Relaxed crystal structures

V7Cr (I4/mmm), relaxed in r2SCAN:
{"group": "I4/mmm", "cell": {"a": 4.186, "c": 11.874}, "sites": [["V", "2a", 0, 0, 0], ["V", "4e", 0, 0, 0.2489], ["V", "8g", 0, 0.5, 0.1218], ["Cr", "2b", 0, 0, 0.5]]}

V7Cr (I4/mmm), relaxed in PBEsol:
{"group": "I4/mmm", "cell": {"a": 4.153, "c": 11.762}, "sites": [["V", "2a", 0, 0, 0], ["V", "4e", 0, 0, 0.2491], ["V", "8g", 0, 0.5, 0.1227], ["Cr", "2b", 0, 0, 0.5]]}

V12RhGe3 (Pmmm), relaxed in r2SCAN:
{"group": "Pmmm", "cell": {"a": 4.732, "b": 4.733, "c": 9.486}, "sites": [["V", "2m", 0, 0.2512, 0], ["V", "2n", 0, 0.2463, 0.5], ["V", "2s", 0.5, 0, 0.1186], ["V", "2s", 0.5, 0, 0.3694], ["V", "4x", 0.2504, 0.5, 0.2504], ["Rh", "1f", 0.5, 0.5, 0], ["Ge", "1h", 0.5, 0.5, 0.5], ["Ge", "2q", 0, 0, 0.2514]]}

CuV2Te4 (Pm), relaxed in r2SCAN:
{"group": "Pm", "cell": {"a": 6.681, "b": 3.946, "c": 6.986, "beta": 107.71}, "sites": [["Cu", "1a", 0, 0, 0], ["V", "1a", 0.1874, 0, 0.4144], ["V", "1b", 0.6033, 0.5, 0.4051], ["Te", "1a", 0.4046, 0, 0.1471], ["Te", "1a", 0.8798, 0, 0.6191], ["Te", "1b", 0.3907, 0.5, 0.6663], ["Te", "1b", 0.8986, 0.5, 0.1874]]}

V6IrGe (Pm-3), relaxed in r2SCAN:
{"group": "Pm-3", "cell": {"a": 4.748}, "sites": [["V", "6f", 0.2472, 0, 0.5], ["Ir", "1a", 0, 0, 0], ["Ge", "1b", 0.5, 0.5, 0.5]]}

V12RhGe3 (Fm-3), relaxed in r2SCAN:
{"group": "Fm-3", "cell": {"a": 9.467}, "sites": [["Rh", "4a", 0, 0, 0], ["Ge", "4b", 0.5, 0.5, 0.5], ["Ge", "8c", 0.25, 0.25, 0.25], ["V", "48h", 0, 0.2535, 0.1249]]}
